Relaxed surfaces of Mn2Ir (Cmcm)

Miller indices refer to the conventional cell with roughly a = 3.8 Å, b = 11.6 Å, c = 3.8 Å. A slab's termination, or an adsorbate's site, needn't be the most stable one. Unless it was free, the lattice is the bulk crystal's, which may come from another functional.

A (131) slab (10 Ir and 20 Mn atoms), relaxed in r2SCAN:
30
Lattice="5.3347 0 0 -1.3857 7.0684 0 0 0 23.1831" pbc="T T F"
Mn 3.286 0.194 7.143
Mn 3.229 4.847 7.076
Mn 0.673 0.241 7.158
Mn 4.631 2.62 7.191
Ir 1.944 2.538 7.297
Ir 0.57 4.949 7.291
Ir 4.632 1.044 9.356
Mn 1.963 1.126 9.445
Mn 0.601 3.383 9.38
Ir 3.292 3.478 9.418
Mn -0.762 5.767 9.364
Mn 1.907 5.826 9.4
Mn 3.317 1.886 11.56
Ir 0.637 1.95 11.597
Mn -0.713 4.32 11.61
Mn 1.959 4.258 11.573
Ir 0.61 6.628 11.587
Mn 3.265 6.692 11.623
Mn 0.669 0.384 13.738
Ir 3.336 0.466 13.827
Mn 2.009 2.811 13.819
Mn 4.674 2.751 13.783
Ir 3.29 5.1 13.765
Mn 0.645 5.195 13.803
Ir 0.677 3.629 15.892
Ir -0.697 6.04 15.886
Mn 1.96 1.269 16.025
Mn 4.681 1.316 16.04
Mn 1.951 5.958 15.992
Mn 3.352 3.731 16.107

A (010) slab (4 Ir and 8 Mn atoms), relaxed in r2SCAN:
12
Lattice="3.7476 0 0 0 3.7966 0 0 0 24.152" pbc="T T F"
Mn 0 2.847 7.01
Ir 1.874 0.949 7.334
Mn 0 0.949 9.104
Mn 1.874 2.847 9.188
Ir 0 2.847 11.07
Mn 1.874 0.949 11.172
Mn 1.874 2.847 12.981
Ir 0 0.949 13.081
Mn 1.874 0.949 14.964
Mn 0 2.847 15.048
Ir 1.874 2.847 16.818
Mn 0 0.949 17.142

A (001) slab (6 Ir and 12 Mn atoms), relaxed in r2SCAN:
18
Lattice="3.7476 0 0 -1.8738 5.8272 0 0 0 23.8116" pbc="T T F"
Mn 1.874 2.998 7.046
Mn 0 0.765 7.114
Ir 0 4.727 7.316
Ir 1.874 0.995 8.992
Mn 0 2.842 9.042
Mn 1.874 4.886 9.109
Mn 0 0.905 10.949
Mn 1.874 2.934 10.95
Ir 0 4.829 10.972
Ir 1.874 0.998 12.84
Mn 0 2.893 12.862
Mn 1.874 4.922 12.863
Mn 0 0.941 14.702
Mn 1.874 2.985 14.77
Ir 0 4.832 14.819
Ir 1.874 1.1 16.495
Mn 1.874 5.063 16.699
Mn 0 2.83 16.765

A (021) slab (8 Ir and 16 Mn atoms), relaxed in r2SCAN:
24
Lattice="3.7476 0 0 -1.8738 6.9549 0 0 0 26.4485" pbc="T T F"
Mn 0 0.094 7.232
Mn 0 2.914 7.625
Ir 0 5.564 8.345
Ir 1.874 1.331 8.635
Mn 1.874 3.993 9.159
Mn 1.874 6.711 9.792
Mn 0 2.314 10.328
Mn 0 4.99 10.872
Ir 1.874 0.729 11.383
Ir 1.874 3.426 11.889
Mn 1.874 6.101 12.423
Mn 0 1.83 12.926
Mn 0 4.387 13.523
Mn 1.874 0.116 14.026
Ir 1.874 2.791 14.56
Ir 1.874 5.489 15.066
Mn 0 1.228 15.577
Mn 0 3.903 16.121
Mn 0 6.462 16.656
Mn 1.874 2.224 17.29
Ir 1.874 4.886 17.813
Ir 0 0.653 18.104
Mn 0 3.304 18.824
Mn 0 6.123 19.217
